Relaxed structures: Fm-3m CdF2(111) on P-3m1 TiS2(0001)

7 cells of CdF2(111) on 9 of TiS2(0001), with [12-3] along [11-20]; the film is strained by +1.7% and +1.7% in the plane and −2.0% along its normal. The learned potential PET-MAD placed the film on the substrate, for up to three pairs of terminations. DFT then relaxed up to 6 Å on each side of the interface, with the rest of the substrate held and the rest of the film rigid, and the same atoms of each slab alone.

The interface (42 Cd, 84 F, 72 S and 36 Ti atoms), relaxed in r2SCAN+rVV10:
234
Lattice="10.2365 0 0 -5.1183 8.8651 0 0 0 53.76" pbc="T T F"
S 1.704 0.979 7.266
S 5.116 0.979 7.266
S 8.529 0.979 7.266
S -0.002 3.934 7.266
S 3.41 3.934 7.266
S 6.822 3.934 7.266
S -1.708 6.889 7.266
S 1.704 6.889 7.266
S 5.116 6.889 7.266
Ti 1.701 2.942 8.677
Ti 5.113 2.942 8.677
Ti 8.525 2.942 8.677
Ti -0.005 5.897 8.677
Ti 3.407 5.897 8.677
Ti 6.819 5.897 8.677
Ti -1.711 8.852 8.677
Ti 1.701 8.852 8.677
Ti 5.113 8.852 8.677
S -0.002 1.965 10.082
S 3.41 1.965 10.082
S 6.823 1.965 10.082
S -1.708 4.92 10.082
S 1.704 4.92 10.082
S 5.117 4.92 10.082
S -3.414 7.875 10.082
S -0.002 7.875 10.082
S 3.41 7.875 10.082
S 1.706 0.985 12.992
S 5.118 0.985 12.992
S 8.53 0.985 12.992
S 0 3.94 12.992
S 3.412 3.94 12.992
S 6.824 3.94 12.992
S -1.706 6.895 12.992
S 1.706 6.895 12.992
S 5.118 6.895 12.992
Ti 0 0 14.398
Ti 3.412 0 14.398
Ti 6.824 0 14.398
Ti -1.706 2.955 14.398
Ti 1.706 2.955 14.398
Ti 5.118 2.955 14.398
Ti -3.412 5.91 14.398
Ti 0 5.91 14.398
Ti 3.412 5.91 14.398
S 0 1.97 15.805
S 3.412 1.97 15.805
S 6.824 1.97 15.805
S -1.706 4.925 15.805
S 1.706 4.925 15.805
S 5.118 4.925 15.805
S -3.412 7.88 15.805
S 0 7.88 15.805
S 3.412 7.88 15.805
S 1.706 0.985 18.716
S 5.118 0.985 18.716
S 8.53 0.985 18.716
S 0 3.94 18.716
S 3.412 3.94 18.716
S 6.824 3.94 18.716
S -1.706 6.895 18.716
S 1.706 6.895 18.716
S 5.118 6.895 18.716
Ti 0 0 20.122
Ti 3.412 0 20.122
Ti 6.824 0 20.122
Ti -1.706 2.955 20.122
Ti 1.706 2.955 20.122
Ti 5.118 2.955 20.122
Ti -3.412 5.91 20.122
Ti 0 5.91 20.122
Ti 3.412 5.91 20.122
S 0 1.97 21.529
S 3.412 1.97 21.529
S 6.824 1.97 21.529
S -1.706 4.925 21.529
S 1.706 4.925 21.529
S 5.118 4.925 21.529
S -3.412 7.88 21.529
S 0 7.88 21.529
S 3.412 7.88 21.529
S 8.533 0.978 24.44
S 0.02 3.948 24.429
S 6.815 3.956 24.436
S 1.723 0.979 24.463
S 5.117 0.995 24.47
S 3.42 3.95 24.457
S -1.692 6.92 24.455
S 1.724 6.91 24.453
S 5.123 6.904 24.453
Ti -1.703 2.965 25.818
Ti 1.712 2.956 25.848
Ti -3.396 5.93 25.848
Ti 0.017 5.91 25.84
Ti 3.419 0.011 25.879
Ti 6.824 0.007 25.862
Ti 10.229 0.007 25.858
Ti 5.13 2.977 25.858
Ti 3.423 5.916 25.873
S -0.017 1.974 27.228
S 6.83 2.007 27.243
S -1.682 4.929 27.212
S 3.406 1.982 27.288
S 1.712 4.917 27.255
S 5.134 4.947 27.269
S -3.404 7.879 27.281
S 0.024 7.883 27.282
S 3.412 7.894 27.277
F 5.072 7.417 29.832
F 7.308 1.048 29.886
F 0.724 2.403 29.908
F 4.355 3.628 29.858
F -2.274 4.884 29.921
F 1.418 6.184 29.857
F -1.519 8.695 29.865
Cd 2.9 1.945 30.55
Cd 9.47 0.661 30.59
Cd 6.535 3.196 30.588
Cd -0.032 4.482 30.6
Cd 3.622 5.744 30.585
Cd -2.982 7.016 30.569
Cd 0.689 8.261 30.559
F 1.402 0.25 31.303
F 5.094 1.512 31.294
F -1.497 2.776 31.31
F 2.172 4.082 31.319
F 5.789 5.326 31.328
F -0.776 6.575 31.304
F 2.901 7.829 31.332
F 2.891 1.936 32.834
F 0.687 8.268 32.847
F 9.466 0.676 32.87
F 6.543 3.202 32.863
F -0.038 4.469 32.87
F 3.62 5.737 32.885
F -2.96 7.013 32.854
Cd 1.427 0.255 33.597
Cd 5.078 1.511 33.594
Cd -1.501 2.781 33.602
Cd 2.163 4.048 33.602
Cd 5.812 5.319 33.605
Cd -0.772 6.586 33.598
Cd 2.884 7.847 33.606
F 7.268 1.092 34.339
F 0.701 2.363 34.338
F 4.351 3.616 34.339
F -2.232 4.895 34.337
F 1.417 6.163 34.339
F 5.087 7.431 34.34
F -1.501 8.696 34.338
F 1.425 0.25 35.879
F 5.081 1.516 35.879
F -1.5 2.783 35.879
F 2.156 4.049 35.879
F 5.812 5.315 35.879
F -0.769 6.582 35.879
F 2.887 7.848 35.879
Cd 7.274 1.094 36.628
Cd 0.693 2.361 36.628
Cd 4.349 3.627 36.628
Cd -2.232 4.894 36.628
Cd 1.424 6.16 36.628
Cd 5.08 7.426 36.628
Cd -1.501 8.693 36.628
F 9.468 0.672 37.377
F 2.887 1.938 37.377
F 6.543 3.205 37.377
F -0.038 4.471 37.377
F 3.618 5.737 37.377
F -2.963 7.004 37.377
F 0.693 8.27 37.377
F 7.274 1.094 38.923
F 0.694 2.36 38.923
F 4.35 3.627 38.923
F -2.231 4.893 38.923
F 1.425 6.16 38.923
F 5.081 7.426 38.923
F -1.5 8.693 38.923
Cd 9.467 0.672 39.672
Cd 2.886 1.938 39.672
Cd 6.542 3.205 39.672
Cd -0.038 4.471 39.672
Cd 3.618 5.738 39.672
Cd -2.963 7.004 39.672
Cd 0.693 8.271 39.672
F 1.425 0.249 40.42
F 5.08 1.516 40.42
F -1.5 2.782 40.42
F 2.156 4.049 40.42
F 5.812 5.315 40.42
F -0.769 6.582 40.42
F 2.887 7.848 40.42
F 9.467 0.672 41.953
F 2.887 1.939 41.953
F 6.542 3.205 41.953
F -0.038 4.471 41.953
F 3.618 5.738 41.953
F -2.963 7.004 41.953
F 0.693 8.271 41.953
Cd 1.425 0.25 42.707
Cd 5.08 1.517 42.707
Cd -1.5 2.783 42.707
Cd 2.156 4.05 42.707
Cd 5.812 5.316 42.707
Cd -0.769 6.582 42.707
Cd 2.887 7.849 42.707
F 7.275 1.095 43.44
F 0.694 2.361 43.44
F 4.35 3.628 43.44
F -2.231 4.894 43.44
F 1.425 6.161 43.44
F 5.081 7.427 43.44
F -1.5 8.694 43.44
F 1.427 0.251 44.983
F 5.083 1.517 44.983
F -1.498 2.784 44.983
F 2.158 4.05 44.983
F 5.814 5.317 44.983
F -0.767 6.583 44.983
F 2.889 7.849 44.983
Cd 7.277 1.095 45.746
Cd 0.696 2.362 45.746
Cd 4.352 3.628 45.746
Cd -2.229 4.895 45.746
Cd 1.427 6.161 45.746
Cd 5.083 7.428 45.746
Cd -1.497 8.694 45.746
F 9.469 0.674 46.485
F 2.888 1.94 46.485
F 6.544 3.206 46.485
F -0.037 4.473 46.485
F 3.619 5.739 46.485
F -2.961 7.006 46.485
F 0.695 8.272 46.485

The strained slab of Fm-3m CdF2(111) alone (42 Cd and 84 F atoms), relaxed in r2SCAN+rVV10:
126
Lattice="10.2365 0 0 -5.1183 8.8651 0 0 0 30.24" pbc="T T F"
F 7.277 1.096 6.8
F 0.697 2.364 6.801
F 4.352 3.63 6.8
F -2.227 4.895 6.8
F 1.428 6.163 6.799
F 5.084 7.429 6.8
F -1.497 8.695 6.801
Cd 9.471 0.675 7.54
Cd 2.891 1.941 7.541
Cd 6.546 3.207 7.539
Cd -0.034 4.474 7.54
Cd 3.621 5.741 7.54
Cd -2.959 7.006 7.54
Cd 0.697 8.273 7.541
F 1.428 0.252 8.28
F 5.084 1.519 8.28
F -1.497 2.785 8.279
F 2.16 4.051 8.279
F 5.814 5.317 8.28
F -0.766 6.585 8.279
F 2.891 7.852 8.28
F 9.471 0.674 9.828
F 2.89 1.94 9.828
F 6.546 3.207 9.828
F -0.034 4.473 9.828
F 3.622 5.74 9.828
F -2.959 7.006 9.828
F 0.696 8.273 9.829
Cd 1.428 0.252 10.568
Cd 5.084 1.518 10.568
Cd -1.496 2.785 10.568
Cd 2.159 4.051 10.568
Cd 5.815 5.318 10.568
Cd -0.766 6.584 10.568
Cd 2.89 7.85 10.568
F 7.277 1.096 11.309
F 0.697 2.362 11.31
F 4.353 3.629 11.309
F -2.229 4.895 11.309
F 1.428 6.161 11.309
F 5.083 7.429 11.309
F -1.497 8.694 11.309
F 1.428 0.251 12.849
F 5.084 1.517 12.849
F -1.497 2.784 12.849
F 2.159 4.05 12.849
F 5.815 5.317 12.849
F -0.766 6.583 12.849
F 2.89 7.85 12.849
Cd 7.277 1.095 13.597
Cd 0.696 2.362 13.597
Cd 4.352 3.628 13.597
Cd -2.229 4.895 13.597
Cd 1.427 6.161 13.597
Cd 5.083 7.428 13.597
Cd -1.497 8.694 13.597
F 9.471 0.673 14.346
F 2.89 1.939 14.346
F 6.546 3.206 14.346
F -0.035 4.472 14.346
F 3.621 5.739 14.346
F -2.959 7.005 14.346
F 0.696 8.271 14.346
F 7.277 1.095 15.893
F 0.697 2.362 15.893
F 4.353 3.628 15.893
F -2.228 4.895 15.893
F 1.428 6.161 15.893
F 5.084 7.427 15.893
F -1.497 8.694 15.893
Cd 9.47 0.673 16.641
Cd 2.89 1.94 16.641
Cd 6.545 3.206 16.641
Cd -0.035 4.473 16.641
Cd 3.621 5.739 16.641
Cd -2.96 7.005 16.641
Cd 0.696 8.272 16.641
F 1.428 0.251 17.39
F 5.084 1.517 17.39
F -1.497 2.784 17.39
F 2.159 4.05 17.39
F 5.815 5.317 17.39
F -0.766 6.583 17.39
F 2.89 7.849 17.39
F 9.47 0.673 18.922
F 2.89 1.94 18.922
F 6.546 3.206 18.922
F -0.035 4.473 18.922
F 3.621 5.739 18.922
F -2.96 7.005 18.922
F 0.696 8.272 18.922
Cd 1.428 0.251 19.677
Cd 5.084 1.518 19.677
Cd -1.497 2.784 19.677
Cd 2.159 4.051 19.677
Cd 5.815 5.317 19.677
Cd -0.766 6.584 19.677
Cd 2.89 7.85 19.677
F 7.278 1.096 20.409
F 0.697 2.363 20.409
F 4.353 3.629 20.409
F -2.228 4.896 20.409
F 1.428 6.162 20.409
F 5.084 7.428 20.409
F -1.497 8.695 20.409
F 1.43 0.252 21.953
F 5.086 1.518 21.953
F -1.495 2.785 21.953
F 2.161 4.051 21.953
F 5.817 5.318 21.953
F -0.764 6.584 21.953
F 2.892 7.851 21.953
Cd 7.28 1.097 22.716
Cd 0.699 2.363 22.716
Cd 4.355 3.63 22.716
Cd -2.226 4.896 22.716
Cd 1.43 6.162 22.716
Cd 5.086 7.429 22.716
Cd -1.494 8.695 22.716
F 9.472 0.675 23.455
F 2.891 1.941 23.455
F 6.547 3.208 23.455
F -0.034 4.474 23.455
F 3.622 5.74 23.455
F -2.958 7.007 23.455
F 0.698 8.273 23.455
